Relaxed structures from a DFT study of these cases, among others:
- an antiparallel bilayer of MoSe2 on WSe2 in AbA BaB stacking; sites lettered from the bottom, anions in capitals, strained to a common lattice
- an antiparallel bilayer of MoSe2 on WSe2 in AbA CbC stacking; sites lettered from the bottom, anions in capitals, strained to a common lattice
- an antiparallel bilayer of MoSe2 on WSe2 midway between AbA BaB and AbA CbC stacking; sites lettered from the bottom, anions in capitals, strained to a common lattice
- an antiparallel bilayer of MoSe2 on WSe2 in AbA AcA stacking; sites lettered from the bottom, anions in capitals, strained to a common lattice
- an antiparallel bilayer of MoSe2 on WSe2 sliding from AbA BaB to AbA CbC stacking; sites lettered from the bottom, anions in capitals, strained to a common lattice
- an antiparallel bilayer of MoSe2 on WSe2 with its upper layer shifted 1/6 of the cell's long diagonal from AbA AcA stacking; sites lettered from the bottom, anions in capitals, strained to a common lattice
- an antiparallel bilayer of MoSe2 on WSe2 with its upper layer shifted 5/12 of the cell's long diagonal from AbA AcA stacking; sites lettered from the bottom, anions in capitals, strained to a common lattice
- an antiparallel bilayer of MoSe2 on WSe2 with its upper layer shifted 7/12 of the cell's long diagonal from AbA AcA stacking; sites lettered from the bottom, anions in capitals, strained to a common lattice

They can include metastable forms, forms that only their symmetry keeps from distorting, and reference structures, such as a clean host or a free molecule. Many lattices were held, and may come from another functional.

A free-standing sheet (1 Mo, 4 Se and 1 W atoms), relaxed in r2SCAN+rVV10:
6
Lattice="2.8602 -1.6514 0 2.8602 1.6514 0 0 0 24" pbc="T T F"
Se 0 0 6.744
W 1.907 0 8.411
Se 0 0 10.08
Se 0 0 13.933
Mo 3.814 0 15.595
Se 0 0 17.255

A free-standing sheet (1 Mo, 4 Se and 1 W atoms), relaxed in r2SCAN+rVV10 with the layers' lateral shift held:
6
Lattice="2.8602 -1.6514 0 2.8602 1.6514 0 0 0 24" pbc="T T F"
Se 0.003 0 6.871
W 1.907 0 8.538
Se 5.718 0 10.207
Se 0.956 0 13.806
Mo 4.767 0 15.468
Se 0.951 0 17.128

A free-standing sheet (1 Mo, 4 Se and 1 W atoms), relaxed in r2SCAN+rVV10 with the layers' lateral shift held:
6
Lattice="2.8602 -1.6514 0 2.8602 1.6514 0 0 0 24" pbc="T T F"
Se 5.719 0 7.009
W 1.907 0 8.676
Se 0.001 0 10.344
Se 2.382 0 13.669
Mo 0.477 0 15.331
Se 2.385 0 16.991

A free-standing sheet (1 Mo, 4 Se and 1 W atoms), relaxed in r2SCAN+rVV10 with the layers' lateral shift held:
6
Lattice="2.8602 -1.6514 0 2.8602 1.6514 0 0 0 24" pbc="T T F"
Se 0 0 6.972
W 1.907 0 8.64
Se -0.001 0 10.308
Se 3.338 0 13.705
Mo 1.43 0 15.367
Se 3.337 0 17.027

A free-standing sheet (1 Mo, 4 Se and 1 W atoms), relaxed in r2SCAN+rVV10 with the layers' lateral shift held:
6
Lattice="2.8602 -1.6514 0 2.8602 1.6514 0 0 0 24" pbc="T T F"
Se 5.719 0 6.86
W 1.907 0 8.527
Se 0.002 0 10.195
Se 4.765 0 13.818
Mo 2.86 0 15.48
Se 4.769 0 17.14

A free-standing sheet (1 Mo, 4 Se and 1 W atoms), relaxed in rev-vdW-DF2:
6
Lattice="2.8548 -1.6482 0 2.8548 1.6482 0 0 0 24" pbc="T T F"
Se 0 0 6.755
W 1.903 0 8.442
Se 0 0 10.131
Se 0 0 13.888
Mo 3.806 0 15.567
Se 0 0 17.244

A free-standing sheet (1 Mo, 4 Se and 1 W atoms), relaxed in rev-vdW-DF2 with the layers' lateral shift held:
6
Lattice="2.8548 -1.6482 0 2.8548 1.6482 0 0 0 24" pbc="T T F"
Se 0.003 0 6.872
W 1.903 0 8.559
Se 5.707 0 10.249
Se 0.954 0 13.771
Mo 4.758 0 15.45
Se 0.949 0 17.127

A free-standing sheet (1 Mo, 4 Se and 1 W atoms), relaxed in rev-vdW-DF2 with the layers' lateral shift held:
6
Lattice="2.8548 -1.6482 0 2.8548 1.6482 0 0 0 24" pbc="T T F"
Se 5.708 0 7.015
W 1.904 0 8.702
Se 0.002 0 10.392
Se 2.377 0 13.628
Mo 0.476 0 15.307
Se 2.381 0 16.985

A free-standing sheet (1 Mo, 4 Se and 1 W atoms), relaxed in rev-vdW-DF2 with the layers' lateral shift held:
6
Lattice="2.8548 -1.6482 0 2.8548 1.6482 0 0 0 24" pbc="T T F"
Se 0 0 6.975
W 1.903 0 8.663
Se 0 0 10.352
Se 3.331 0 13.668
Mo 1.427 0 15.346
Se 3.33 0 17.024

A free-standing sheet (1 Mo, 4 Se and 1 W atoms), relaxed in rev-vdW-DF2 with the layers' lateral shift held:
6
Lattice="2.8548 -1.6482 0 2.8548 1.6482 0 0 0 24" pbc="T T F"
Se 5.708 0 6.858
W 1.903 0 8.545
Se 0.002 0 10.234
Se 4.756 0 13.785
Mo 2.855 0 15.465
Se 4.76 0 17.142

A free-standing sheet (1 Mo, 4 Se and 1 W atoms), relaxed in optB86b-vdW:
6
Lattice="2.8526 -1.647 0 2.8526 1.647 0 0 0 24" pbc="T T F"
Se 0 0 6.75
W 1.902 0 8.437
Se 0 0 10.127
Se 0 0 13.893
Mo 3.804 0 15.572
Se 0 0 17.25

A free-standing sheet (1 Mo, 4 Se and 1 W atoms), relaxed in optB86b-vdW with the layers' lateral shift held:
6
Lattice="2.8526 -1.647 0 2.8526 1.647 0 0 0 24" pbc="T T F"
Se 0.003 0 6.866
W 1.902 0 8.554
Se 5.703 0 10.244
Se 0.954 0 13.776
Mo 4.754 0 15.456
Se 0.948 0 17.133

A free-standing sheet (1 Mo, 4 Se and 1 W atoms), relaxed in optB86b-vdW:
6
Lattice="2.8526 -1.647 0 2.8526 1.647 0 0 0 24" pbc="T T F"
Se 0 0 7.041
W 1.902 0 8.729
Se 0 0 10.42
Se 1.902 0 13.6
Mo 0 0 15.281
Se 1.902 0 16.958

A free-standing sheet (1 Mo, 4 Se and 1 W atoms), relaxed in optB86b-vdW with the layers' lateral shift held:
6
Lattice="2.8526 -1.647 0 2.8526 1.647 0 0 0 24" pbc="T T F"
Se 5.704 0 7.008
W 1.902 0 8.696
Se 0.001 0 10.386
Se 2.376 0 13.633
Mo 0.475 0 15.313
Se 2.379 0 16.991

A free-standing sheet (1 Mo, 4 Se and 1 W atoms), relaxed in optB86b-vdW with the layers' lateral shift held:
6
Lattice="2.8526 -1.647 0 2.8526 1.647 0 0 0 24" pbc="T T F"
Se 5.704 0 6.967
W 1.902 0 8.655
Se 0.001 0 10.345
Se 2.852 0 13.675
Mo 0.951 0 15.354
Se 2.854 0 17.032

A free-standing sheet (1 Mo, 4 Se and 1 W atoms), relaxed in optB86b-vdW with the layers' lateral shift held:
6
Lattice="2.8526 -1.647 0 2.8526 1.647 0 0 0 24" pbc="T T F"
Se 0 0 6.97
W 1.902 0 8.658
Se 0 0 10.348
Se 3.329 0 13.672
Mo 1.426 0 15.351
Se 3.328 0 17.029

A free-standing sheet (1 Mo, 4 Se and 1 W atoms), relaxed in optB86b-vdW:
6
Lattice="2.8526 -1.647 0 2.8526 1.647 0 0 0 24" pbc="T T F"
Se 0 0 6.989
W 1.902 0 8.677
Se 0 0 10.366
Se 3.804 0 13.654
Mo 1.902 0 15.333
Se 3.804 0 17.011

A free-standing sheet (1 Mo, 4 Se and 1 W atoms), relaxed in optB86b-vdW with the layers' lateral shift held:
6
Lattice="2.8526 -1.647 0 2.8526 1.647 0 0 0 24" pbc="T T F"
Se 5.703 0 6.852
W 1.902 0 8.54
Se 0.002 0 10.23
Se 4.752 0 13.79
Mo 2.853 0 15.469
Se 4.756 0 17.147

A free-standing sheet (1 Mo, 4 Se and 1 W atoms), relaxed in LDA:
6
Lattice="2.8132 -1.6242 0 2.8132 1.6242 0 0 0 24" pbc="T T F"
Se 0 0 6.789
W 1.875 0 8.461
Se 0 0 10.134
Se 0 0 13.889
Mo 3.751 0 15.551
Se 0 0 17.211

A free-standing sheet (1 Mo, 4 Se and 1 W atoms), relaxed in LDA with the layers' lateral shift held:
6
Lattice="2.8132 -1.6242 0 2.8132 1.6242 0 0 0 24" pbc="T T F"
Se 0.002 0 6.925
W 1.875 0 8.597
Se 5.625 0 10.271
Se 0.94 0 13.753
Mo 4.689 0 15.415
Se 0.935 0 17.075

A free-standing sheet (1 Mo, 4 Se and 1 W atoms), relaxed in LDA with the layers' lateral shift held:
6
Lattice="2.8132 -1.6242 0 2.8132 1.6242 0 0 0 24" pbc="T T F"
Se 5.624 0 7.097
W 1.876 0 8.769
Se 0.002 0 10.444
Se 2.343 0 13.579
Mo 0.469 0 15.242
Se 2.346 0 16.902

A free-standing sheet (1 Mo, 4 Se and 1 W atoms), relaxed in LDA with the layers' lateral shift held:
6
Lattice="2.8132 -1.6242 0 2.8132 1.6242 0 0 0 24" pbc="T T F"
Se 0 0 7.04
W 1.876 0 8.712
Se 0 0 10.386
Se 3.282 0 13.638
Mo 1.406 0 15.299
Se 3.282 0 16.96

A free-standing sheet (1 Mo, 4 Se and 1 W atoms), relaxed in LDA with the layers' lateral shift held:
6
Lattice="2.8132 -1.6242 0 2.8132 1.6242 0 0 0 24" pbc="T T F"
Se 5.625 0 6.9
W 1.876 0 8.572
Se 0.001 0 10.246
Se 4.687 0 13.778
Mo 2.813 0 15.44
Se 4.69 0 17.1

A free-standing sheet (1 Mo, 4 Se and 1 W atoms), relaxed in r2SCAN+rVV10 with the layers' lateral shift held:
6
Lattice="2.8602 -1.6514 0 2.8602 1.6514 0 0 0 24" pbc="T T F"
Se 2.86 1.649 6.926
W 1.907 0 8.593
Se 2.861 -1.649 10.261
Se 2.86 0.41 13.752
Mo 0.953 0.413 15.413
Se 2.861 0.416 17.074
